Relaxed structures from a DFT study of Al(NMe2)3 adsorbed on bare NiAl(110)

They can include metastable forms and reference structures, such as a clean host or a free molecule. Learned potentials proposed many of the starting structures, and made any amorphous part.

A slab (Al33C6H18N3Ni32), relaxed in r2SCAN+rVV10 with the first 32 atoms held:
92
Lattice="11.4299 0 0 -5.7149 8.0822 0 0 0 30" pbc="T T F"
Al 1.429 0 5
Al 4.286 0 5
Al 7.144 0 5
Al 10.001 0 5
Ni 0 2.021 5
Ni 2.857 2.021 5
Ni 5.715 2.021 5
Ni 8.572 2.021 5
Al -1.429 4.041 5
Al 1.429 4.041 5
Al 4.286 4.041 5
Al 7.144 4.041 5
Ni -2.857 6.062 5
Ni 0 6.062 5
Ni 2.857 6.062 5
Ni 5.715 6.062 5
Ni 0 0 7.021
Ni 2.857 0 7.021
Ni 5.715 0 7.021
Ni 8.572 0 7.021
Al -1.429 2.021 7.021
Al 1.429 2.021 7.021
Al 4.286 2.021 7.021
Al 7.144 2.021 7.021
Ni -2.857 4.041 7.021
Ni 0 4.041 7.021
Ni 2.857 4.041 7.021
Ni 5.715 4.041 7.021
Al -4.286 6.062 7.021
Al -1.429 6.062 7.021
Al 1.429 6.062 7.021
Al 4.286 6.062 7.021
Al 1.428 0.003 9.032
Al 4.288 0.002 9.036
Ni -0.003 2.021 9.01
Ni 5.693 2.021 9.046
Ni 8.574 2.016 9.003
Al -1.433 4.042 9.037
Al 1.414 4.042 9.012
Al 4.287 4.041 9.04
Al 7.156 4.04 9.014
Ni -2.857 6.068 9.001
Ni -0.002 6.061 9.014
Ni 5.694 6.061 9.04
Al 1.429 8.079 9.028
Al 4.286 8.081 9.037
Ni 2.882 2.032 9.05
Ni 2.884 6.05 9.053
Ni 2.871 0.019 10.927
Ni 5.709 0.009 10.935
Ni -2.86 4.042 10.939
Ni -0.02 4.04 10.938
Ni 2.831 4.039 10.93
Ni 5.745 4.045 10.889
Ni 2.867 8.066 10.927
Ni 5.704 8.073 10.937
Al 1.421 2.019 11.097
Al 7.162 2.01 11.096
Al 9.993 2.009 11.134
Al -4.268 6.074 11.092
Al -1.436 6.075 11.133
Al 1.423 6.065 11.093
Al 4.297 2.038 11.475
Al 4.289 6.045 11.478
Al 3.192 4.029 13.272
H 0.153 4.072 13.412
N 4.223 2.348 13.491
N 4.201 5.728 13.489
H 6.217 3.057 13.645
H 6.21 5.067 13.645
H 2.4 1.284 13.781
H 2.348 6.74 13.784
H 3.869 0.323 14.013
H 3.789 7.733 14.043
H 6.002 1.363 14.089
C 5.545 2.358 14.142
C 5.518 5.74 14.149
H 5.949 6.748 14.117
C 3.417 1.309 14.173
C 3.364 6.733 14.182
C 0.477 4.088 14.459
N 1.909 4.013 14.553
H 0.074 5.013 14.909
H -0.016 3.241 14.966
H 3.365 1.51 15.247
H 5.456 2.639 15.198
H 5.431 5.438 15.2
H 3.309 6.51 15.252
C 2.342 3.984 15.93
H 3.436 3.939 16.005
H 1.945 3.11 16.474
H 2.017 4.877 16.49

A slab (Al33C6H18N3Ni32), relaxed in r2SCAN+rVV10 with the first 32 atoms held:
92
Lattice="11.4299 0 0 -5.7149 8.0822 0 0 0 30" pbc="T T F"
Al 1.429 0 5
Al 4.286 0 5
Al 7.144 0 5
Al 10.001 0 5
Ni 0 2.021 5
Ni 2.857 2.021 5
Ni 5.715 2.021 5
Ni 8.572 2.021 5
Al -1.429 4.041 5
Al 1.429 4.041 5
Al 4.286 4.041 5
Al 7.144 4.041 5
Ni -2.857 6.062 5
Ni 0 6.062 5
Ni 2.857 6.062 5
Ni 5.715 6.062 5
Ni 0 0 7.021
Ni 2.857 0 7.021
Ni 5.715 0 7.021
Ni 8.572 0 7.021
Al -1.429 2.021 7.021
Al 1.429 2.021 7.021
Al 4.286 2.021 7.021
Al 7.144 2.021 7.021
Ni -2.857 4.041 7.021
Ni 0 4.041 7.021
Ni 2.857 4.041 7.021
Ni 5.715 4.041 7.021
Al -4.286 6.062 7.021
Al -1.429 6.062 7.021
Al 1.429 6.062 7.021
Al 4.286 6.062 7.021
Al 4.296 0.001 9.015
Al 7.136 0.002 9.016
Ni -0.002 2.002 9.028
Ni 2.858 2.023 8.999
Ni 5.716 2.031 8.995
Ni 8.572 2.022 9.006
Al -1.426 4.041 9.019
Al 1.424 4.041 9.019
Al 4.284 4.048 9.039
Al 7.147 4.047 9.034
Ni 0 6.056 8.984
Al -4.289 8.078 9.044
Al 4.287 8.079 9.041
Ni -2.889 6.069 9.067
Ni 2.887 6.067 9.063
Ni 5.715 6.071 9.114
Ni 2.906 0.03 10.902
Ni 5.715 0.017 10.926
Ni 8.526 0.024 10.903
Ni -2.828 4.034 10.918
Ni -0.001 4.024 10.929
Ni 2.825 4.029 10.918
Ni 5.721 4.073 10.92
Ni -0.005 0.013 10.989
Al 1.427 2.009 11.125
Al 7.131 2.048 11.12
Al 9.999 2.01 11.13
Al 4.303 2.05 11.115
Al -1.388 6.055 11.083
Al 1.388 6.056 11.081
Al -4.218 6.064 11.395
Al 4.221 6.06 11.39
Al 5.704 7.467 13.326
H 2.691 0.034 13.43
N -4.141 6.298 13.41
N 4.152 6.261 13.412
H 2.967 8.034 13.455
H 4.808 4.26 13.673
H 6.707 4.279 13.714
H 0.053 2.386 13.777
H 2.077 6.541 13.791
H -2.076 6.664 13.782
C -3.05 7.146 13.935
C 3.031 7.06 13.948
H 3.121 4.539 14.062
H -3.051 4.63 14.107
C 4.125 4.973 14.129
C 7.358 5.027 14.157
N -0.029 0.517 14.729
C 0.052 1.952 14.78
H 3.164 7.223 15.023
H -3.189 7.318 15.008
H 4.378 5.1 15.188
H 7.094 5.172 15.211
H 0.968 2.299 15.289
H -0.801 2.392 15.325
H 5.611 6.934 16.017
C 5.666 8.027 16.057
H 0.853 0.204 16.637
H 10.517 0.294 16.646

A slab (Al33C6H18N3Ni32), relaxed in r2SCAN+rVV10 with the first 32 atoms held:
92
Lattice="11.4299 0 0 -5.7149 8.0822 0 0 0 30" pbc="T T F"
Al 1.429 0 5
Al 4.286 0 5
Al 7.144 0 5
Al 10.001 0 5
Ni 0 2.021 5
Ni 2.857 2.021 5
Ni 5.715 2.021 5
Ni 8.572 2.021 5
Al -1.429 4.041 5
Al 1.429 4.041 5
Al 4.286 4.041 5
Al 7.144 4.041 5
Ni -2.857 6.062 5
Ni 0 6.062 5
Ni 2.857 6.062 5
Ni 5.715 6.062 5
Ni 0 0 7.021
Ni 2.857 0 7.021
Ni 5.715 0 7.021
Ni 8.572 0 7.021
Al -1.429 2.021 7.021
Al 1.429 2.021 7.021
Al 4.286 2.021 7.021
Al 7.144 2.021 7.021
Ni -2.857 4.041 7.021
Ni 0 4.041 7.021
Ni 2.857 4.041 7.021
Ni 5.715 4.041 7.021
Al -4.286 6.062 7.021
Al -1.429 6.062 7.021
Al 1.429 6.062 7.021
Al 4.286 6.062 7.021
Al 4.289 0.009 9.01
Al 7.128 0.015 9.027
Al 9.997 0.017 8.999
Ni 5.705 2.04 9.006
Ni 8.562 2.029 8.996
Al 7.149 4.046 9.025
Ni -0.006 6.046 9.005
Ni -2.847 6.058 9.01
Ni 2.848 6.07 9.043
Ni 5.72 6.054 8.98
Al -4.279 8.076 9.033
Ni 0.049 2.04 9.061
Ni 2.82 2.028 9.081
Al -1.416 4.038 9.054
Al 1.469 4.048 9.104
Al 4.248 4.045 9.093
Ni 2.889 0.005 10.916
Ni 5.689 0.03 10.93
Ni 8.577 0.009 10.912
Ni 5.762 4.058 10.929
Ni 8.553 4.057 10.945
Ni 5.683 8.069 10.884
Ni 0.056 4.062 11.015
Al 4.302 2.036 11.072
Al 7.143 2.02 11.139
Al 9.976 2.044 11.061
Al -4.277 6.089 11.133
Al -1.425 6.069 11.125
Al 1.365 6.133 11.075
Al 4.333 6.096 11.053
Ni 2.869 4.149 11.263
Al 1.373 1.917 11.393
Al 1.164 3.91 13.285
N 1.189 1.952 13.411
N 2.975 4.502 13.414
H 3.149 1.137 13.621
H -0.925 2.212 13.611
H 2.215 6.496 13.584
H 4.153 2.757 13.708
H -1.605 5.037 13.702
H 3.981 6.371 13.654
H -0.36 0.534 13.755
H 5.047 4.266 13.77
C 3.041 5.875 13.939
C -0.12 1.577 13.99
C 4.095 3.79 14.036
C 2.189 1.142 14.132
H 1.855 0.1 14.171
N 0.21 4.605 14.656
C -1.156 5.056 14.698
H 2.997 5.86 15.035
H -0.094 1.71 15.077
H 4.001 3.803 15.132
H -1.243 6.084 15.088
H 2.323 1.503 15.159
H -1.78 4.413 15.344
H 1.791 4.127 15.962
C 0.773 4.529 15.985
H 0.82 5.514 16.477
H 0.18 3.874 16.646

A slab (Al33C6H18N3Ni32), relaxed in rev-vdW-DF2 with the first 32 atoms held:
92
Lattice="11.5225 0 0 -5.7612 8.1476 0 0 0 30.243" pbc="T T F"
Al 1.441 0 5.041
Al 4.321 0 5.041
Al 7.202 0 5.041
Al 10.082 0 5.041
Ni 0 2.037 5.041
Ni 2.88 2.037 5.041
Ni 5.761 2.037 5.041
Ni 8.641 2.037 5.041
Al -1.441 4.074 5.041
Al 1.441 4.074 5.041
Al 4.321 4.074 5.041
Al 7.202 4.074 5.041
Ni -2.88 6.111 5.041
Ni 0 6.111 5.041
Ni 2.88 6.111 5.041
Ni 5.761 6.111 5.041
Ni 0 0 7.078
Ni 2.88 0 7.078
Ni 5.761 0 7.078
Ni 8.641 0 7.078
Al -1.441 2.037 7.078
Al 1.441 2.037 7.078
Al 4.321 2.037 7.078
Al 7.202 2.037 7.078
Ni -2.88 4.074 7.078
Ni 0 4.074 7.078
Ni 2.88 4.074 7.078
Ni 5.761 4.074 7.078
Al -4.321 6.111 7.078
Al -1.441 6.111 7.078
Al 1.441 6.111 7.078
Al 4.321 6.111 7.078
Al 1.439 0.004 9.108
Al 4.324 0.006 9.111
Ni -0.004 2.036 9.082
Ni 2.902 2.05 9.117
Ni 5.743 2.04 9.111
Ni 8.644 2.03 9.073
Al -1.447 4.074 9.11
Al 1.426 4.075 9.088
Al 4.32 4.074 9.117
Al 7.217 4.073 9.089
Ni -2.879 6.12 9.072
Ni -0.003 6.111 9.085
Ni 2.904 6.097 9.122
Ni 5.745 6.11 9.103
Al 1.44 8.144 9.103
Al 4.322 8.142 9.112
Ni 2.897 0.018 11.018
Ni 5.753 0.008 11.03
Ni -2.88 4.075 11.034
Ni -0.024 4.071 11.027
Ni 2.857 4.072 11.028
Ni 5.788 4.078 10.978
Ni 2.893 8.132 11.017
Ni 5.749 8.139 11.03
Al 1.437 2.036 11.193
Al 7.217 2.026 11.19
Al 10.073 2.024 11.238
Al -4.307 6.122 11.19
Al -1.447 6.124 11.237
Al 1.437 6.113 11.191
Al 4.335 2.052 11.579
Al 4.326 6.097 11.581
Al 3.208 4.066 13.384
H 0.17 4.064 13.501
N 4.25 2.371 13.605
N 4.224 5.779 13.605
H 6.252 3.087 13.749
H 6.243 5.114 13.754
H 2.416 1.305 13.883
H 2.364 6.803 13.875
H 3.893 0.338 14.138
H 3.817 7.803 14.14
H 6.039 1.383 14.212
H 5.983 6.807 14.233
C 3.438 1.333 14.289
C 5.577 2.386 14.257
C 5.546 5.791 14.266
C 3.385 6.797 14.286
C 0.483 4.067 14.56
N 1.919 4.052 14.674
H 0.014 3.18 15.043
H 0.03 4.968 15.033
H 5.49 2.677 15.32
H 5.462 5.487 15.325
H 3.374 1.54 15.37
H 3.319 6.586 15.367
C 2.339 4.048 16.06
H 3.44 4.04 16.148
H 1.961 3.159 16.611
H 1.974 4.941 16.613

A slab (Al33C6H18N3Ni32), relaxed in vdW-DF2 with the first 32 atoms held:
92
Lattice="11.7522 0 0 -5.8761 8.3101 0 0 0 30.846" pbc="T T F"
Al 1.469 0 5.141
Al 4.407 0 5.141
Al 7.346 0 5.141
Al 10.283 0 5.141
Ni 0 2.078 5.141
Ni 2.938 2.078 5.141
Ni 5.876 2.078 5.141
Ni 8.814 2.078 5.141
Al -1.469 4.155 5.141
Al 1.469 4.155 5.141
Al 4.407 4.155 5.141
Al 7.346 4.155 5.141
Ni -2.938 6.233 5.141
Ni 0 6.233 5.141
Ni 2.938 6.233 5.141
Ni 5.876 6.233 5.141
Ni 0 0 7.219
Ni 2.938 0 7.219
Ni 5.876 0 7.219
Ni 8.814 0 7.219
Al -1.469 2.078 7.219
Al 1.469 2.078 7.219
Al 4.407 2.078 7.219
Al 7.346 2.078 7.219
Ni -2.938 4.155 7.219
Ni 0 4.155 7.219
Ni 2.938 4.155 7.219
Ni 5.876 4.155 7.219
Al -4.407 6.233 7.219
Al -1.469 6.233 7.219
Al 1.469 6.233 7.219
Al 4.407 6.233 7.219
Ni 8.816 2.068 9.248
Ni -2.937 6.244 9.245
Al 1.467 0.001 9.308
Al 4.412 0.008 9.299
Ni -0.002 2.076 9.253
Ni 2.951 2.091 9.274
Ni 5.864 2.084 9.259
Al -1.477 4.155 9.3
Al 1.468 4.156 9.298
Al 4.394 4.155 9.32
Al 7.358 4.154 9.286
Ni -0.001 6.232 9.258
Ni 2.954 6.216 9.278
Ni 5.866 6.228 9.252
Al 1.468 8.308 9.304
Al 4.409 8.301 9.301
Ni 5.88 4.158 11.218
Ni 2.974 0.028 11.258
Ni 5.849 0.019 11.277
Ni -2.937 4.156 11.273
Ni -0.03 4.151 11.257
Ni 2.935 4.151 11.335
Ni 2.969 8.283 11.26
Ni 5.844 8.288 11.277
Al 1.469 2.069 11.404
Al 7.353 2.066 11.409
Al -4.399 6.243 11.406
Al 1.47 6.24 11.403
Al 10.274 2.065 11.474
Al -1.477 6.244 11.471
Al 4.429 2.084 11.928
Al 4.421 6.223 11.928
Al 3.267 4.145 13.75
H 0.217 4.155 13.898
N 4.32 2.424 13.97
N 4.311 5.876 13.968
H 6.336 3.125 14.149
H 6.332 5.186 14.136
H 2.485 1.338 14.26
H 2.471 6.95 14.264
H 3.955 0.387 14.534
H 3.936 7.906 14.547
H 6.107 1.442 14.632
C 5.648 5.86 14.648
H 6.092 6.863 14.636
C 3.494 1.372 14.669
C 5.657 2.442 14.653
C 3.48 6.918 14.674
C 0.526 4.158 14.945
N 1.981 4.14 15.059
H 0.064 3.28 15.43
H 0.086 5.055 15.417
H 3.426 1.588 15.739
H 5.552 2.749 15.7
H 5.549 5.543 15.693
H 3.412 6.693 15.742
C 2.398 4.137 16.465
H 3.489 4.124 16.558
H 2.013 3.257 17.008
H 2.035 5.028 17.006
